Relaxed surfaces of Ag2NiAlO4 (P2/m)

Miller indices refer to the conventional cell with roughly a = 5.1 Å, b = 2.9 Å, c = 6.3 Å, beta = 105.1°. A slab's termination, or an adsorbate's site, needn't be the most stable one. Unless it was free, the lattice is the bulk crystal's, which may come from another functional.

A (100) slab (4 Ag, 2 Al, 2 Ni and 8 O atoms, net moment 2 μB), relaxed in RPBE with the first 8 atoms held:
16
Lattice="2.9917 0 0 0 6.492 0 0 0 22.8938" pbc="T T F"
O 1.496 5.411 5.931
Ag 1.496 3.312 6.432
Ni 0 6.459 6.525
O 1.496 1.18 7.041
O 0 6.022 8.463
Al 1.496 0.689 9
Ag 0 3.935 9
O 0 1.849 9.538
O 1.496 0.202 10.894
Ni 0 1.365 11.477
Ag 1.496 4.654 11.501
O 1.496 2.567 11.983
O 0 0.964 13.571
Al 1.496 2.275 13.82
Ag 0 5.36 14.085
O 0 3.249 14.418

A (100) slab (4 Ag, 2 Al, 2 Ni and 8 O atoms, net moment 2.1 μB), relaxed in RPBE with the first 8 atoms held:
16
Lattice="2.9917 0 0 0 6.492 0 0 0 22.8938" pbc="T T F"
O 0 3.199 5.92
Ag 0 5.313 6.304
Al 1.496 2.233 6.532
O 0 0.925 6.832
O 1.496 2.576 8.344
Ni 0 1.379 8.941
Ag 1.496 4.625 8.941
O 1.496 0.181 9.538
O 0 1.817 10.958
Al 1.496 0.643 11.42
Ag 0 3.878 11.448
O 0 5.964 11.837
O 1.496 1.032 13.38
Ni 0 6.304 13.837
Ag 1.496 3.151 13.975
O 1.496 5.251 14.411

A (100) slab with O added as an adsorbate (12 Ag, 6 Al, 6 Ni and 25 O atoms, net moment 6.1 μB), relaxed in RPBE with the first 24 atoms held:
49
Lattice="2.9917 6.492 0 -5.9834 6.492 0 0 0 22.8938" pbc="T T F"
O 0 3.199 5.92
O -2.992 9.691 5.92
O 0 9.691 5.92
Ag -2.992 5.313 6.304
Ag 0 5.313 6.304
Ag -2.992 11.805 6.304
Al -1.496 2.233 6.532
Al -4.488 8.725 6.532
Al -1.496 8.725 6.532
O 0 0.925 6.832
O -2.992 7.417 6.832
O 0 7.417 6.832
O -1.496 2.576 8.344
O -4.488 9.068 8.344
O -1.496 9.068 8.344
Ni 0 1.379 8.941
Ag -1.496 4.625 8.941
Ag 1.496 4.625 8.941
Ni -2.992 7.871 8.941
Ni 0 7.871 8.941
Ag -1.496 11.117 8.941
O -4.488 6.673 9.538
O -1.496 6.673 9.538
O 1.496 6.673 9.538
O -2.99 8.335 10.897
O -0.012 1.816 10.963
O 0.012 8.314 10.962
Ag -2.994 3.893 11.436
Ag -0.022 3.89 11.445
Al -4.491 7.144 11.388
Al -1.49 7.166 11.4
Ag -3.005 10.391 11.449
Al 1.499 7.134 11.47
O -2.982 5.987 11.817
O -0.009 5.975 11.89
O -2.989 12.46 11.925
O -4.424 7.611 13.263
O -1.529 7.646 13.32
O 1.482 7.517 13.449
Ni -2.988 6.417 13.801
Ag 1.353 3.103 13.938
Ni -0.135 6.386 13.892
Ag -1.59 3.183 13.987
Ni -5.851 6.443 13.959
Ag -1.52 9.77 13.958
O -1.609 5.343 14.41
O -4.378 5.383 14.466
O 0.927 5.072 14.71
O 2.143 5.55 15.2

A (100) slab (12 Ag, 6 Al, 6 Ni and 24 O atoms, net moment 6.1 μB), relaxed in RPBE with the first 24 atoms held:
48
Lattice="2.9917 6.492 0 -5.9834 6.492 0 0 0 22.8938" pbc="T T F"
O 0 3.199 5.92
O -2.992 9.691 5.92
O 0 9.691 5.92
Ag -2.992 5.313 6.304
Ag 0 5.313 6.304
Ag -2.992 11.805 6.304
Al -1.496 2.233 6.532
Al -4.488 8.725 6.532
Al -1.496 8.725 6.532
O 0 0.925 6.832
O -2.992 7.417 6.832
O 0 7.417 6.832
O -1.496 2.576 8.344
O -4.488 9.068 8.344
O -1.496 9.068 8.344
Ni 0 1.379 8.941
Ag -1.496 4.625 8.941
Ag 1.496 4.625 8.941
Ni -2.992 7.871 8.941
Ni 0 7.871 8.941
Ag -1.496 11.117 8.941
O -4.488 6.673 9.538
O -1.496 6.673 9.538
O 1.496 6.673 9.538
O -0.003 1.816 10.957
O -2.994 8.308 10.954
O -0.004 8.308 10.957
Al -4.492 7.136 11.421
Al -1.5 7.137 11.421
Al 1.492 7.137 11.422
Ag -2.997 3.877 11.453
Ag -0.005 3.877 11.452
Ag -2.998 10.369 11.451
O -2.996 5.965 11.841
O -0.006 5.965 11.842
O -2.998 12.456 11.841
O -4.495 7.53 13.378
O -1.503 7.531 13.378
O 1.49 7.53 13.379
Ni -3 6.312 13.841
Ni -0.008 6.311 13.84
Ni -2.999 12.803 13.841
Ag -1.503 3.157 13.979
Ag -4.492 9.65 13.977
Ag -1.503 9.65 13.978
O -4.494 5.26 14.418
O -1.504 5.26 14.417
O 1.491 5.261 14.419

A (100) slab with O2H added as an adsorbate (12 Ag, 6 Al, 1 H, 6 Ni and 26 O atoms, net moment 5.1 μB), relaxed in RPBE with the first 24 atoms held:
51
Lattice="2.9917 6.492 0 -5.9834 6.492 0 0 0 22.8938" pbc="T T F"
O 0 3.199 5.92
O -2.992 9.691 5.92
O 0 9.691 5.92
Ag -2.992 5.313 6.304
Ag 0 5.313 6.304
Ag -2.992 11.805 6.304
Al -1.496 2.233 6.532
Al -4.488 8.725 6.532
Al -1.496 8.725 6.532
O 0 0.925 6.832
O -2.992 7.417 6.832
O 0 7.417 6.832
O -1.496 2.576 8.344
O -4.488 9.068 8.344
O -1.496 9.068 8.344
Ni 0 1.379 8.941
Ag -1.496 4.625 8.941
Ag 1.496 4.625 8.941
Ni -2.992 7.871 8.941
Ni 0 7.871 8.941
Ag -1.496 11.117 8.941
O -4.488 6.673 9.538
O -1.496 6.673 9.538
O 1.496 6.673 9.538
O 0 1.817 10.937
O -2.992 8.327 10.934
O 0.001 8.321 10.938
Ag -2.989 3.891 11.44
Ag -0.001 3.883 11.448
Al -4.487 7.147 11.417
Al 1.495 7.145 11.417
Al -1.496 7.153 11.408
Ag -2.996 10.393 11.463
O -2.986 5.981 11.825
O -0.005 5.977 11.83
O -2.993 12.478 11.938
O -4.468 7.576 13.34
O 1.476 7.58 13.337
O -1.496 7.565 13.354
Ni -2.987 6.347 13.813
Ni -0.005 6.354 13.818
Ag -1.494 9.689 13.943
Ni -2.999 12.919 13.887
Ag -1.502 3.198 13.983
Ag -4.49 9.681 13.976
O -4.457 5.29 14.358
O -1.493 5.301 14.406
O 1.473 5.291 14.379
O 0.105 0.679 15.632
O 1.854 7.33 16.293
H 1.689 6.425 16.634

A (100) slab with O2H added as an adsorbate (12 Ag, 6 Al, 1 H, 6 Ni and 26 O atoms, net moment 5 μB), relaxed in RPBE with the first 24 atoms held:
51
Lattice="2.9917 6.492 0 -5.9834 6.492 0 0 0 22.8938" pbc="T T F"
O -4.488 5.411 5.931
O -1.496 5.411 5.931
O 1.496 5.411 5.931
Ag -1.496 3.312 6.432
Ag 1.496 3.312 6.432
Ag -1.496 9.804 6.432
Ni -2.992 6.459 6.525
Ni 0 6.459 6.525
Ni -2.992 12.951 6.525
O -4.488 7.672 7.041
O -1.496 7.672 7.041
O 1.496 7.672 7.041
O -2.992 6.022 8.463
O 0 6.022 8.463
O -2.992 12.514 8.463
Ag -2.992 3.935 9
Ag 0 3.935 9
Al -4.488 7.181 9
Al -1.496 7.181 9
Al 1.496 7.181 9
Ag -2.992 10.427 9
O 0 1.849 9.538
O -2.992 8.341 9.538
O 0 8.341 9.538
O -4.51 6.719 10.885
O -1.517 6.714 10.869
O 1.52 6.695 10.876
Ni -2.987 7.899 11.447
Ni 0.009 7.879 11.432
Ni 0.004 1.393 11.451
Ag 1.509 4.636 11.501
Ag -1.489 4.684 11.458
Ag -1.49 11.184 11.464
O -1.462 2.601 11.889
O -1.468 9.112 11.889
O -4.488 9.039 12.001
O -2.916 7.483 13.34
O -0.05 0.979 13.367
O 0.013 7.497 13.418
Al -1.482 2.327 13.727
Al -1.473 8.828 13.723
Ag -2.952 5.394 13.994
Ag 0.011 5.393 13.984
Al -4.464 8.709 13.983
Ag -2.982 11.891 13.996
O -2.97 3.267 14.337
O -0.019 3.29 14.316
O -2.936 9.785 14.315
O -4.648 7.803 15.645
O -3.405 7.208 16.136
H -3.706 6.912 17.015

A (100) slab with O2H added as an adsorbate (12 Ag, 6 Al, 1 H, 6 Ni and 26 O atoms, net moment 5 μB), relaxed in RPBE with the first 24 atoms held:
51
Lattice="2.9917 6.492 0 -5.9834 6.492 0 0 0 22.8938" pbc="T T F"
O -4.488 5.411 5.931
O -1.496 5.411 5.931
O 1.496 5.411 5.931
Ag -1.496 3.312 6.432
Ag 1.496 3.312 6.432
Ag -1.496 9.804 6.432
Ni -2.992 6.459 6.525
Ni 0 6.459 6.525
Ni -2.992 12.951 6.525
O -4.488 7.672 7.041
O -1.496 7.672 7.041
O 1.496 7.672 7.041
O -2.992 6.022 8.463
O 0 6.022 8.463
O -2.992 12.514 8.463
Ag -2.992 3.935 9
Ag 0 3.935 9
Al -4.488 7.181 9
Al -1.496 7.181 9
Al 1.496 7.181 9
Ag -2.992 10.427 9
O 0 1.849 9.538
O -2.992 8.341 9.538
O 0 8.341 9.538
O -4.477 6.706 10.866
O -1.498 6.719 10.894
O 1.504 6.688 10.865
Ni -0.003 1.394 11.425
Ni -2.995 7.874 11.449
Ag -1.515 4.637 11.491
Ag 1.5 4.647 11.468
Ni -0.006 7.886 11.46
Ag -1.512 11.175 11.471
O -4.453 9.048 11.92
O -1.538 9.104 11.926
O -1.542 2.539 11.967
O 0.027 0.958 13.251
O -2.997 7.463 13.432
O -0.054 7.507 13.416
Al -4.54 8.746 13.821
Al -1.527 8.826 13.765
Ag -0.023 5.456 13.903
Al -1.476 2.233 13.952
Ag -3.016 5.368 14.011
Ag -3.025 11.859 14.002
O -0.001 3.399 14.095
O -3.033 9.717 14.404
O -0.044 9.762 14.372
O -0.989 1.36 15.595
O 0.516 1.426 15.753
H 0.575 2.109 16.447
